Relaxed structures from a DFT study of Ag at the coincidence interface of Mo(110) with Ti-terminated TiN(111)

They can include metastable forms and reference structures, such as a clean host or a free molecule. Learned potentials proposed many of the starting structures, and made any amorphous part.

A periodic cell (AgMo83N39Ti52), relaxed in r2SCAN with the first 40 atoms held:
175
Lattice="7.2762 2.5725 0 -1.819 12.8626 0 1.4082 1.3979 23.1221" pbc="T T T"
N 3.259 3.461 18.85
N 6.189 3.461 18.849
N 0.016 13.747 18.849
N 1.681 6.017 18.855
N 4.643 6.024 18.851
N 7.595 6.029 18.851
N 3.031 8.578 18.867
N 5.992 8.583 18.862
N 7.358 11.148 18.868
N 1.496 11.155 18.86
N 4.421 11.15 18.865
N 2.935 13.741 18.851
N 5.852 13.734 18.855
Ti 1.846 2.611 20.042
Ti 4.768 2.605 20.049
Ti 3.209 5.189 20.025
Ti 6.176 5.189 20.032
Ti 1.546 7.737 20.031
Ti 4.521 7.745 20.024
Ti 7.502 7.755 20.022
Ti 2.92 10.304 20.05
Ti 5.861 10.306 20.041
Ti -0.001 10.304 20.053
Ti 1.472 12.885 20.053
Ti 4.369 12.88 20.054
Ti 5.852 15.462 20.052
Mo 3.229 3.897 22.427
Mo 5.931 3.897 22.409
Mo 2.426 6.517 22.389
Mo 5.132 6.501 22.402
Mo 7.82 6.482 22.423
Mo 1.534 9.121 22.399
Mo 4.26 9.118 22.399
Mo 6.982 9.105 22.392
Mo 0.562 11.66 22.371
Mo 3.323 11.675 22.378
Mo 6.073 11.687 22.39
Mo -0.437 14.193 22.389
Mo 2.311 14.204 22.375
Mo 5.072 14.217 22.37
Mo 0.956 1.246 1.497
Mo 0.059 3.827 1.521
Mo 2.78 3.824 1.518
Mo 5.503 3.823 1.503
Mo 1.899 6.399 1.507
Mo 4.617 6.401 1.523
Mo 0.982 8.979 1.475
Mo 3.716 8.977 1.48
Mo 6.448 8.974 1.494
Mo 0.056 11.545 1.466
Mo 2.788 11.55 1.467
Mo 5.522 11.554 1.467
Mo 1.869 14.11 1.484
Mo 4.599 14.114 1.475
Mo 1.884 2.542 3.719
Mo 4.61 2.541 3.72
Mo 0.972 5.118 3.724
Mo 3.705 5.115 3.725
Mo 6.435 5.114 3.727
Mo 0.066 7.69 3.704
Mo 2.789 7.694 3.716
Mo 5.518 7.693 3.718
Mo -0.844 10.261 3.703
Mo 1.888 10.264 3.703
Mo 4.616 10.262 3.705
Mo 0.97 12.834 3.707
Mo 3.703 12.833 3.704
Mo 5.518 15.407 3.708
Mo 1.889 6.409 5.947
Mo 0.975 8.983 5.933
Mo 3.712 8.985 5.944
Mo 0.07 11.555 5.944
Mo 2.798 11.556 5.933
Mo 5.529 11.552 5.932
Mo 1.886 14.128 5.947
Mo 4.621 14.127 5.941
Mo 0.985 1.255 5.966
Mo 0.064 3.834 5.95
Mo 2.792 3.835 5.957
Mo 5.524 3.833 5.96
Mo 4.613 6.409 5.952
Mo 6.429 8.987 5.954
Mo 0.067 7.69 8.139
Mo 1.893 10.258 8.139
Mo 3.75 12.881 8.117
Mo 1.884 2.553 8.181
Mo 4.625 2.559 8.184
Mo 0.964 5.118 8.178
Mo 3.699 5.116 8.185
Mo 6.433 5.12 8.188
Mo 2.784 7.692 8.159
Mo 5.516 7.691 8.165
Mo -0.824 10.269 8.159
Mo 4.593 10.292 8.182
Mo 1.024 12.837 8.191
Mo 5.539 15.424 8.184
Mo 1.012 1.268 10.404
Mo 2.767 3.832 10.404
Mo 5.544 3.836 10.408
Mo 1.824 6.366 10.38
Mo 4.565 6.362 10.389
Mo 7.297 6.381 10.396
Mo 3.704 8.888 10.392
Mo 1.003 9.023 10.389
Mo 6.399 8.96 10.387
Mo 0.086 11.609 10.354
Mo 5.652 11.579 10.361
Mo 4.667 14.126 10.391
Mo 1.923 14.216 10.368
Ag 2.869 11.62 10.482
Ti 1.803 2.6 12.725
Ti 4.701 2.59 12.719
Ti 0.344 5.176 12.735
Ti 3.274 5.176 12.731
Ti 6.183 5.172 12.727
Ti 1.402 12.888 12.707
Ti 5.785 15.458 12.734
Ti 1.701 7.736 12.757
Ti 4.672 7.741 12.751
Ti 0.031 10.29 12.764
Ti 3.018 10.256 12.778
Ti 5.995 10.304 12.759
Ti 4.386 12.873 12.77
N 3.255 1.733 13.921
N 1.775 4.325 13.918
N 4.698 4.317 13.922
N 7.613 4.314 13.929
N 0.221 6.897 13.92
N 3.176 6.9 13.914
N 6.121 6.901 13.917
N 1.572 9.458 13.93
N 4.532 9.461 13.926
N 0.01 12.021 13.93
N 2.94 12.021 13.891
N 5.896 12.023 13.945
N 4.361 14.592 13.932
Ti 3.224 3.458 15.126
Ti 6.146 3.451 15.126
Ti 1.702 6.04 15.135
Ti 4.637 6.038 15.132
Ti 7.571 6.036 15.13
Ti 0.138 8.605 15.14
Ti 3.084 8.602 15.145
Ti 6.032 8.614 15.136
Ti 1.521 11.174 15.123
Ti 4.457 11.171 15.134
Ti -0.018 13.742 15.123
Ti 2.91 13.73 15.116
Ti 5.852 13.74 15.136
N 1.792 2.596 16.384
N 4.719 2.595 16.387
N 3.198 5.165 16.383
N 6.136 5.168 16.382
N 1.628 7.738 16.395
N 4.582 7.738 16.389
N 7.528 7.739 16.384
N 0.068 10.311 16.399
N 3.006 10.311 16.397
N 5.954 10.311 16.396
N 1.477 12.883 16.392
N 4.405 12.883 16.395
N 5.827 15.458 16.392
Ti 1.749 4.309 17.648
Ti 3.122 6.872 17.643
Ti 6.075 6.878 17.646
Ti 4.501 9.437 17.648
Ti 7.449 9.439 17.645
Ti 4.693 4.314 17.652
Ti 7.632 4.314 17.655
Ti 1.561 9.438 17.651
Ti 0.048 12.02 17.652
Ti 2.974 12.016 17.651
Ti 5.901 12.01 17.651
Ti 1.47 14.602 17.652
Ti 4.397 14.597 17.654

A periodic cell (AgMo83N39Ti52), relaxed in r2SCAN with the first 40 atoms held:
175
Lattice="7.2762 2.5725 0 -1.819 12.8626 0 1.4082 1.3979 23.1221" pbc="T T T"
N 3.259 3.461 18.85
N 6.189 3.461 18.849
N 0.016 13.747 18.849
N 1.681 6.017 18.855
N 4.643 6.024 18.851
N 7.595 6.029 18.851
N 3.031 8.578 18.867
N 5.992 8.583 18.862
N 7.358 11.148 18.868
N 1.496 11.155 18.86
N 4.421 11.15 18.865
N 2.935 13.741 18.851
N 5.852 13.734 18.855
Ti 1.846 2.611 20.042
Ti 4.768 2.605 20.049
Ti 3.209 5.189 20.025
Ti 6.176 5.189 20.032
Ti 1.546 7.737 20.031
Ti 4.521 7.745 20.024
Ti 7.502 7.755 20.022
Ti 2.92 10.304 20.05
Ti 5.861 10.306 20.041
Ti -0.001 10.304 20.053
Ti 1.472 12.885 20.053
Ti 4.369 12.88 20.054
Ti 5.852 15.462 20.052
Mo 3.229 3.897 22.427
Mo 5.931 3.897 22.409
Mo 2.426 6.517 22.389
Mo 5.132 6.501 22.402
Mo 7.82 6.482 22.423
Mo 1.534 9.121 22.399
Mo 4.26 9.118 22.399
Mo 6.982 9.105 22.392
Mo 0.562 11.66 22.371
Mo 3.323 11.675 22.378
Mo 6.073 11.687 22.39
Mo -0.437 14.193 22.389
Mo 2.311 14.204 22.375
Mo 5.072 14.217 22.37
Mo 0.938 1.241 1.494
Mo 0.041 3.82 1.523
Mo 2.76 3.817 1.518
Mo 5.485 3.817 1.501
Mo 1.88 6.391 1.509
Mo 4.601 6.391 1.522
Mo 0.966 8.972 1.474
Mo 3.701 8.966 1.479
Mo 6.43 8.965 1.494
Mo 0.037 11.54 1.469
Mo 2.774 11.541 1.463
Mo 5.508 11.542 1.463
Mo 1.85 14.101 1.485
Mo 4.582 14.108 1.474
Mo 1.847 2.53 3.72
Mo 4.581 2.537 3.709
Mo 0.941 5.104 3.727
Mo 3.672 5.101 3.731
Mo 6.409 5.097 3.736
Mo 0.035 7.679 3.711
Mo 2.761 7.677 3.715
Mo 5.489 7.678 3.718
Mo -0.878 10.244 3.69
Mo 1.861 10.247 3.694
Mo 4.577 10.254 3.711
Mo 0.94 12.822 3.694
Mo 3.676 12.82 3.694
Mo 5.481 15.395 3.711
Mo 0.93 8.958 5.932
Mo 3.664 8.957 5.934
Mo 6.386 8.96 5.947
Mo 0.004 11.512 5.89
Mo 5.477 11.53 5.928
Mo 1.871 14.131 5.895
Mo 4.57 14.107 5.933
Mo 0.955 1.234 5.985
Mo 0.011 3.819 5.955
Mo 2.749 3.82 5.959
Mo 5.479 3.821 5.959
Mo 1.837 6.387 5.955
Mo 4.565 6.389 5.958
Mo 2.73 11.546 5.953
Mo 1.847 10.201 8.134
Mo -0.864 10.276 8.142
Mo 4.551 10.252 8.139
Mo 3.712 12.81 8.146
Mo 4.529 2.502 8.188
Mo 1.8 2.594 8.193
Mo 0.9 5.104 8.189
Mo 3.648 5.096 8.195
Mo 6.364 5.088 8.2
Mo -0.017 7.678 8.159
Mo 2.717 7.665 8.168
Mo 5.447 7.673 8.183
Ag 0.923 12.851 8.174
Mo 5.415 15.398 8.187
Mo 2.7 11.566 10.318
Mo 0.993 1.246 10.38
Mo 2.722 3.809 10.415
Mo 5.487 3.831 10.422
Mo 1.747 6.346 10.386
Mo 4.488 6.356 10.396
Mo 7.239 6.367 10.412
Mo 0.832 8.943 10.401
Mo 3.562 8.925 10.391
Mo 6.291 8.923 10.386
Mo -0.041 11.507 10.402
Mo 5.401 11.518 10.397
Mo 4.609 14.144 10.379
Mo 1.925 14.154 10.435
Ti 1.808 2.593 12.728
Ti 4.712 2.599 12.744
Ti 0.358 5.174 12.735
Ti 3.281 5.175 12.73
Ti 6.19 5.171 12.729
Ti 4.695 7.747 12.743
Ti 3.062 10.302 12.741
Ti 1.444 12.881 12.741
Ti 4.39 12.864 12.744
Ti 5.795 15.446 12.729
Ti 1.738 7.742 12.753
Ti 0.092 10.284 12.786
Ti 6.041 10.307 12.765
N 3.266 1.735 13.934
N 1.784 4.322 13.922
N 4.703 4.322 13.931
N 7.623 4.311 13.928
N 0.251 6.9 13.917
N 3.198 6.903 13.915
N 6.133 6.901 13.918
N 1.612 9.461 13.929
N 4.564 9.469 13.917
N 0.026 12.02 13.931
N 2.966 12.025 13.923
N 5.917 12.027 13.934
N 4.375 14.591 13.931
Ti 3.231 3.46 15.132
Ti 6.16 3.456 15.128
Ti 1.714 6.041 15.134
Ti 4.649 6.041 15.133
Ti 7.579 6.036 15.13
Ti 0.157 8.604 15.145
Ti 3.103 8.615 15.136
Ti 6.051 8.614 15.138
Ti 1.535 11.172 15.136
Ti 4.481 11.174 15.136
Ti -0.008 13.74 15.127
Ti 2.927 13.74 15.127
Ti 5.865 13.742 15.135
N 1.798 2.597 16.387
N 4.726 2.596 16.39
N 3.205 5.168 16.384
N 6.143 5.169 16.385
N 1.642 7.739 16.392
N 4.591 7.741 16.387
N 7.538 7.74 16.384
N 0.079 10.312 16.401
N 3.021 10.312 16.398
N 5.966 10.312 16.395
N 1.485 12.884 16.395
N 4.416 12.883 16.397
N 5.833 15.457 16.393
Ti 1.751 4.311 17.649
Ti 3.126 6.874 17.643
Ti 6.079 6.878 17.645
Ti 1.568 9.437 17.649
Ti 4.507 9.437 17.646
Ti 7.452 9.441 17.645
Ti 4.697 4.313 17.653
Ti 7.635 4.313 17.654
Ti 0.051 12.02 17.654
Ti 2.978 12.016 17.65
Ti 5.908 12.012 17.65
Ti 1.473 14.601 17.656
Ti 4.401 14.597 17.654

A periodic cell (AgMo83N39Ti52), relaxed in r2SCAN with the first 40 atoms held:
175
Lattice="7.2762 2.5725 0 -1.819 12.8626 0 1.4082 1.3979 23.1221" pbc="T T T"
N 3.259 3.461 18.85
N 6.189 3.461 18.849
N 0.016 13.747 18.849
N 1.681 6.017 18.855
N 4.643 6.024 18.851
N 7.595 6.029 18.851
N 3.031 8.578 18.867
N 5.992 8.583 18.862
N 7.358 11.148 18.868
N 1.496 11.155 18.86
N 4.421 11.15 18.865
N 2.935 13.741 18.851
N 5.852 13.734 18.855
Ti 1.846 2.611 20.042
Ti 4.768 2.605 20.049
Ti 3.209 5.189 20.025
Ti 6.176 5.189 20.032
Ti 1.546 7.737 20.031
Ti 4.521 7.745 20.024
Ti 7.502 7.755 20.022
Ti 2.92 10.304 20.05
Ti 5.861 10.306 20.041
Ti -0.001 10.304 20.053
Ti 1.472 12.885 20.053
Ti 4.369 12.88 20.054
Ti 5.852 15.462 20.052
Mo 3.229 3.897 22.427
Mo 5.931 3.897 22.409
Mo 2.426 6.517 22.389
Mo 5.132 6.501 22.402
Mo 7.82 6.482 22.423
Mo 1.534 9.121 22.399
Mo 4.26 9.118 22.399
Mo 6.982 9.105 22.392
Mo 0.562 11.66 22.371
Mo 3.323 11.675 22.378
Mo 6.073 11.687 22.39
Mo -0.437 14.193 22.389
Mo 2.311 14.204 22.375
Mo 5.072 14.217 22.37
Mo 0.95 1.245 1.494
Mo 0.051 3.825 1.525
Mo 2.769 3.824 1.514
Mo 5.494 3.82 1.506
Mo 1.889 6.399 1.511
Mo 4.608 6.399 1.519
Mo 0.974 8.978 1.472
Mo 3.709 8.975 1.482
Mo 6.441 8.972 1.492
Mo 0.046 11.545 1.468
Mo 2.779 11.551 1.465
Mo 5.515 11.551 1.47
Mo 1.86 14.109 1.485
Mo 4.592 14.112 1.472
Mo 1.869 2.538 3.725
Mo 4.596 2.542 3.714
Mo 0.958 5.116 3.722
Mo 3.69 5.114 3.727
Mo 6.419 5.114 3.722
Mo 0.048 7.692 3.711
Mo 2.775 7.691 3.713
Mo 5.502 7.691 3.721
Mo -0.858 10.262 3.702
Mo 1.872 10.26 3.701
Mo 4.601 10.26 3.7
Mo 0.956 12.832 3.708
Mo 3.685 12.832 3.705
Mo 5.501 15.404 3.712
Mo 1.864 6.407 5.948
Mo 4.59 6.405 5.947
Mo 0.958 8.984 5.939
Mo 6.415 8.98 5.943
Mo 2.779 11.548 5.933
Mo 0.049 11.553 5.936
Mo 5.499 11.553 5.931
Mo 1.87 14.125 5.947
Mo 4.596 14.124 5.948
Mo 0.952 1.263 5.951
Mo 0.04 3.833 5.954
Mo 2.771 3.831 5.959
Mo 5.507 3.825 5.968
Mo 3.676 8.985 5.951
Mo 0.032 7.691 8.149
Mo -0.864 10.254 8.142
Mo 4.591 10.261 8.137
Mo 0.992 12.878 8.121
Mo 1.862 2.552 8.186
Mo 4.597 2.558 8.189
Mo 0.938 5.115 8.18
Mo 3.669 5.117 8.184
Mo 6.397 5.122 8.181
Mo 2.758 7.691 8.155
Mo 5.478 7.691 8.17
Mo 1.843 10.292 8.185
Mo 3.694 12.841 8.167
Mo 5.537 15.406 8.198
Mo 0.954 1.338 10.38
Mo 2.753 3.82 10.405
Mo 5.494 3.827 10.406
Mo 1.8 6.356 10.384
Mo 4.522 6.372 10.388
Mo 7.258 6.391 10.396
Mo 0.95 8.899 10.392
Mo 6.343 8.941 10.383
Mo 3.642 8.967 10.395
Mo 2.897 11.585 10.358
Mo 5.537 11.606 10.374
Mo 1.891 14.112 10.402
Mo 4.604 14.181 10.363
Ag 0.111 11.619 10.482
Ti 1.802 2.59 12.717
Ti 4.703 2.596 12.728
Ti 0.352 5.173 12.734
Ti 3.274 5.173 12.728
Ti 6.179 5.173 12.724
Ti 4.684 7.743 12.743
Ti 4.368 12.868 12.748
Ti 5.773 15.458 12.707
Ti 1.719 7.735 12.759
Ti 0.069 10.252 12.778
Ti 3.039 10.293 12.768
Ti 6.017 10.299 12.758
Ti 1.465 12.876 12.771
N 3.264 1.731 13.929
N 1.779 4.32 13.918
N 4.698 4.316 13.925
N 7.617 4.308 13.918
N 0.233 6.895 13.917
N 3.188 6.899 13.916
N 6.127 6.898 13.915
N 1.587 9.453 13.934
N 4.548 9.463 13.926
N 0.014 12.016 13.892
N 2.963 12.019 13.946
N 5.907 12.025 13.932
N 4.366 14.593 13.929
Ti 3.223 3.452 15.125
Ti 6.155 3.454 15.122
Ti 1.705 6.037 15.134
Ti 4.644 6.037 15.131
Ti 7.576 6.032 15.127
Ti 0.145 8.597 15.145
Ti 3.094 8.608 15.141
Ti 6.041 8.611 15.137
Ti 1.52 11.167 15.133
Ti 4.474 11.174 15.138
Ti -0.015 13.731 15.117
Ti 2.925 13.739 15.135
Ti 5.866 13.744 15.12
N 1.794 2.595 16.384
N 4.723 2.596 16.388
N 3.201 5.165 16.381
N 6.139 5.167 16.382
N 1.636 7.736 16.394
N 4.585 7.737 16.387
N 7.534 7.736 16.384
N 0.071 10.31 16.399
N 3.014 10.31 16.399
N 5.96 10.309 16.398
N 1.48 12.883 16.393
N 4.414 12.883 16.398
N 5.829 15.456 16.39
Ti 1.75 4.31 17.649
Ti 3.125 6.872 17.645
Ti 6.077 6.877 17.644
Ti 1.564 9.436 17.65
Ti 4.505 9.435 17.648
Ti 7.451 9.439 17.645
Ti 4.694 4.312 17.651
Ti 7.634 4.313 17.651
Ti 0.049 12.021 17.653
Ti 2.974 12.014 17.653
Ti 5.905 12.012 17.651
Ti 1.47 14.601 17.655
Ti 4.4 14.597 17.653

A periodic cell (AgMo83N39Ti52), relaxed in r2SCAN with the first 40 atoms held:
175
Lattice="7.2762 2.5725 0 -1.819 12.8626 0 1.4082 1.3979 23.1221" pbc="T T T"
N 3.259 3.461 18.85
N 6.189 3.461 18.849
N 0.016 13.747 18.849
N 1.681 6.017 18.855
N 4.643 6.024 18.851
N 7.595 6.029 18.851
N 3.031 8.578 18.867
N 5.992 8.583 18.862
N 7.358 11.148 18.868
N 1.496 11.155 18.86
N 4.421 11.15 18.865
N 2.935 13.741 18.851
N 5.852 13.734 18.855
Ti 1.846 2.611 20.042
Ti 4.768 2.605 20.049
Ti 3.209 5.189 20.025
Ti 6.176 5.189 20.032
Ti 1.546 7.737 20.031
Ti 4.521 7.745 20.024
Ti 7.502 7.755 20.022
Ti 2.92 10.304 20.05
Ti 5.861 10.306 20.041
Ti -0.001 10.304 20.053
Ti 1.472 12.885 20.053
Ti 4.369 12.88 20.054
Ti 5.852 15.462 20.052
Mo 3.229 3.897 22.427
Mo 5.931 3.897 22.409
Mo 2.426 6.517 22.389
Mo 5.132 6.501 22.402
Mo 7.82 6.482 22.423
Mo 1.534 9.121 22.399
Mo 4.26 9.118 22.399
Mo 6.982 9.105 22.392
Mo 0.562 11.66 22.371
Mo 3.323 11.675 22.378
Mo 6.073 11.687 22.39
Mo -0.437 14.193 22.389
Mo 2.311 14.204 22.375
Mo 5.072 14.217 22.37
Mo 0.961 1.248 1.493
Mo 0.064 3.828 1.525
Mo 2.784 3.825 1.514
Mo 5.51 3.822 1.506
Mo 1.903 6.4 1.508
Mo 4.624 6.4 1.519
Mo 0.986 8.98 1.472
Mo 3.721 8.977 1.482
Mo 6.452 8.974 1.492
Mo 0.059 11.547 1.469
Mo 2.794 11.549 1.465
Mo 5.528 11.552 1.469
Mo 1.872 14.11 1.486
Mo 4.604 14.114 1.474
Mo 1.894 2.541 3.724
Mo 4.617 2.542 3.715
Mo 0.981 5.118 3.722
Mo 3.712 5.115 3.727
Mo 6.443 5.114 3.726
Mo 0.075 7.69 3.71
Mo 2.8 7.689 3.71
Mo 5.526 7.693 3.721
Mo -0.834 10.261 3.702
Mo 1.895 10.262 3.703
Mo 4.625 10.264 3.707
Mo 0.979 12.835 3.703
Mo 3.71 12.834 3.702
Mo 5.526 15.404 3.714
Mo 0.994 8.979 5.934
Mo 3.719 8.982 5.935
Mo 6.455 8.983 5.948
Mo 0.084 11.555 5.935
Mo 2.809 11.555 5.94
Mo 5.538 11.555 5.93
Mo 4.627 14.127 5.943
Mo 0.993 1.261 5.957
Mo 0.078 3.836 5.955
Mo 2.807 3.834 5.953
Mo 5.536 3.834 5.957
Mo 1.895 6.413 5.958
Mo 4.63 6.408 5.951
Mo 1.91 14.118 5.96
Mo 2.809 7.689 8.148
Mo -0.785 10.304 8.116
Mo 1.917 10.267 8.149
Mo 4.631 10.257 8.136
Mo 1.909 2.549 8.188
Mo 4.634 2.556 8.178
Mo 0.99 5.115 8.173
Mo 3.716 5.114 8.185
Mo 6.451 5.117 8.189
Mo 0.055 7.716 8.181
Mo 5.528 7.691 8.17
Mo 3.772 12.836 8.182
Mo 1.011 12.852 8.176
Mo 5.556 15.427 8.178
Mo 2.808 11.598 10.349
Mo 1.049 1.277 10.408
Mo 2.795 3.819 10.405
Mo 5.547 3.845 10.41
Mo 1.869 6.382 10.381
Mo 4.574 6.37 10.384
Mo 7.328 6.372 10.397
Mo 6.446 8.878 10.385
Mo 1.111 8.991 10.369
Mo 3.734 9.008 10.398
Mo 0.136 11.561 10.376
Mo 1.971 14.14 10.399
Mo 4.688 14.228 10.352
Ag 5.598 11.609 10.486
Ti 1.808 2.598 12.728
Ti 4.698 2.6 12.727
Ti 0.339 5.171 12.74
Ti 3.269 5.178 12.729
Ti 6.184 5.176 12.73
Ti 1.418 12.884 12.742
Ti 4.318 12.895 12.718
Ti 5.782 15.453 12.722
Ti 1.682 7.74 12.753
Ti 4.658 7.742 12.751
Ti 0.046 10.3 12.769
Ti 2.983 10.289 12.777
Ti 5.979 10.263 12.774
N 3.251 1.738 13.934
N 1.772 4.328 13.92
N 4.694 4.322 13.923
N 7.613 4.314 13.927
N 0.206 6.896 13.917
N 3.168 6.901 13.918
N 6.114 6.901 13.915
N 1.561 9.456 13.942
N 4.521 9.464 13.925
N 0.005 12.02 13.933
N 2.937 12.025 13.933
N 5.875 12.027 13.889
N 4.352 14.595 13.924
Ti 3.219 3.463 15.129
Ti 6.146 3.456 15.126
Ti 1.691 6.045 15.132
Ti 4.635 6.04 15.132
Ti 7.566 6.037 15.13
Ti 0.122 8.604 15.133
Ti 3.081 8.609 15.141
Ti 6.025 8.607 15.143
Ti 1.509 11.171 15.138
Ti 4.459 11.177 15.126
Ti -0.027 13.74 15.128
Ti 2.906 13.74 15.126
Ti 5.84 13.73 15.117
N 1.79 2.597 16.385
N 4.717 2.597 16.387
N 3.193 5.169 16.382
N 6.133 5.168 16.383
N 1.622 7.739 16.392
N 4.574 7.739 16.391
N 7.527 7.74 16.385
N 0.059 10.31 16.396
N 3.005 10.312 16.399
N 5.947 10.312 16.394
N 1.474 12.884 16.396
N 4.403 12.882 16.394
N 5.823 15.457 16.39
Ti 1.747 4.311 17.649
Ti 3.121 6.872 17.644
Ti 6.073 6.879 17.643
Ti 1.558 9.435 17.649
Ti 7.445 9.441 17.645
Ti 5.901 12.013 17.65
Ti 4.693 4.313 17.652
Ti 7.63 4.315 17.655
Ti 4.499 9.437 17.65
Ti 0.045 12.02 17.653
Ti 2.972 12.016 17.652
Ti 1.468 14.602 17.656
Ti 4.398 14.598 17.651

A slab (AgMo84N39Ti52, net moment 7.4 μB), relaxed in r2SCAN with the first 40 atoms held:
176
Lattice="7.2762 2.5725 0 -1.819 12.8626 0 0 0 33.65" pbc="T T F"
N 1.835 0.884 12.577
N 0.319 3.456 12.578
N 3.259 3.461 12.578
N 6.189 3.461 12.577
N 1.681 6.017 12.583
N 4.643 6.024 12.578
N 0.082 8.575 12.595
N 3.031 8.578 12.595
N 5.992 8.583 12.59
N -1.424 11.161 12.583
N 1.496 11.155 12.588
N 4.421 11.15 12.592
N 2.935 13.741 12.579
Ti 1.846 2.611 13.77
Ti 4.768 2.605 13.777
Ti 0.226 5.182 13.75
Ti 3.209 5.189 13.752
Ti 6.176 5.189 13.76
Ti 1.546 7.737 13.759
Ti 4.521 7.745 13.751
Ti -0.001 10.304 13.781
Ti 2.92 10.304 13.777
Ti 5.861 10.306 13.769
Ti -1.424 12.889 13.78
Ti 1.472 12.885 13.781
Ti 4.369 12.88 13.781
Mo 1.382 1.33 16.116
Mo 5.931 3.897 16.137
Mo -0.294 6.532 16.12
Mo 2.426 6.517 16.117
Mo 5.132 6.501 16.129
Mo -1.203 9.114 16.118
Mo 1.534 9.121 16.127
Mo 4.26 9.118 16.127
Mo 0.562 11.66 16.099
Mo 3.323 11.675 16.106
Mo 2.311 14.204 16.103
Mo 5.072 14.217 16.098
Mo 0.544 3.909 16.151
Mo 3.229 3.897 16.155
Ag 1.606 11.202 4.365
Ti 1.791 2.606 6.498
Ti 4.732 2.606 6.497
Ti 0.253 5.175 6.498
Ti 3.193 5.177 6.499
Ti 6.13 5.179 6.497
Ti 4.588 7.747 6.497
Ti 1.648 7.753 6.491
Ti 0.098 10.319 6.518
Ti 3.055 10.313 6.523
Ti 5.985 10.322 6.497
Ti -1.423 12.894 6.492
Ti 1.508 12.909 6.521
Ti 4.439 12.895 6.488
N 0.34 1.745 7.633
N 3.277 1.756 7.642
N 1.742 4.318 7.635
N 4.68 4.319 7.634
N 0.197 6.887 7.633
N 3.135 6.889 7.633
N 6.077 6.891 7.635
N 1.591 9.457 7.636
N 4.541 9.454 7.643
N 0.054 12.034 7.636
N 2.993 12.032 7.638
N 5.921 12.029 7.639
N 4.397 14.607 7.632
Ti 1.823 0.884 8.857
Ti 0.29 3.458 8.851
Ti 3.228 3.457 8.852
Ti 6.164 3.459 8.851
Ti 1.683 6.029 8.852
Ti 4.625 6.031 8.851
Ti 0.138 8.596 8.857
Ti 3.075 8.597 8.857
Ti 6.016 8.601 8.852
Ti -1.401 11.173 8.855
Ti 1.534 11.169 8.863
Ti 4.475 11.172 8.858
Ti 2.942 13.744 8.857
N 1.788 2.601 10.114
N 4.723 2.601 10.115
N 0.242 5.167 10.114
N 3.186 5.17 10.113
N 6.127 5.171 10.112
N 1.625 7.737 10.118
N 4.572 7.738 10.115
N 0.079 10.31 10.122
N 3.017 10.309 10.123
N 5.958 10.308 10.121
N -1.441 12.889 10.117
N 1.49 12.888 10.121
N 4.421 12.885 10.12
Ti 0.354 1.742 11.385
Ti 3.289 1.742 11.386
Ti 1.744 4.31 11.38
Ti 4.69 4.314 11.383
Ti 0.169 6.869 11.376
Ti 3.117 6.874 11.374
Ti 6.071 6.878 11.376
Ti 1.561 9.44 11.381
Ti 4.5 9.439 11.379
Ti 0.051 12.024 11.384
Ti 2.976 12.019 11.382
Ti 5.905 12.016 11.379
Ti 4.4 14.6 11.382
Mo 2.362 2.641 18.341
Mo 5.093 2.641 18.331
Mo 0.579 7.797 18.343
Mo -0.346 10.374 18.319
Mo 2.39 10.374 18.323
Mo 5.124 10.372 18.331
Mo -1.272 12.935 18.322
Mo 1.461 12.94 18.317
Mo 4.195 12.944 18.316
Mo -0.367 2.645 18.351
Mo 1.465 5.224 18.371
Mo 4.184 5.221 18.363
Mo 3.304 7.796 18.357
Mo 6.023 7.797 18.369
Mo 1.463 1.359 20.56
Mo 0.561 3.932 20.572
Mo 3.287 3.93 20.569
Mo 6.012 3.931 20.565
Mo -0.352 6.513 20.569
Mo 2.378 6.511 20.572
Mo 5.108 6.507 20.573
Mo -1.256 9.084 20.556
Mo 1.471 9.085 20.56
Mo 4.197 9.086 20.565
Mo 0.561 11.653 20.552
Mo 3.291 11.654 20.553
Mo 2.373 14.223 20.556
Mo 5.105 14.224 20.553
Mo -0.35 2.649 22.801
Mo 2.38 2.649 22.799
Mo 5.108 2.648 22.796
Mo 1.469 5.223 22.801
Mo 4.198 5.223 22.802
Mo 0.559 7.796 22.798
Mo 3.288 7.796 22.799
Mo 6.017 7.796 22.8
Mo -0.351 10.368 22.791
Mo 2.378 10.368 22.793
Mo 5.107 10.369 22.795
Mo -1.259 12.938 22.793
Mo 1.469 12.938 22.792
Mo 4.197 12.939 22.791
Mo 1.47 1.362 25.035
Mo 0.561 3.935 25.04
Mo 3.29 3.934 25.039
Mo 6.019 3.934 25.037
Mo -0.352 6.51 25.04
Mo 2.378 6.509 25.041
Mo 5.107 6.508 25.041
Mo -1.261 9.083 25.034
Mo 1.467 9.084 25.036
Mo 4.195 9.084 25.038
Mo 0.559 11.655 25.032
Mo 3.287 11.655 25.033
Mo 2.379 14.225 25.034
Mo 5.108 14.226 25.032
Mo -0.346 2.65 27.162
Mo 2.382 2.649 27.163
Mo 5.11 2.649 27.162
Mo 1.471 5.223 27.163
Mo 4.2 5.223 27.163
Mo 0.556 7.796 27.162
Mo 3.286 7.796 27.162
Mo 6.016 7.796 27.162
Mo -0.353 10.368 27.161
Mo 2.375 10.368 27.161
Mo 5.103 10.369 27.162
Mo -1.257 12.939 27.161
Mo 1.469 12.94 27.16
Mo 4.197 12.94 27.16
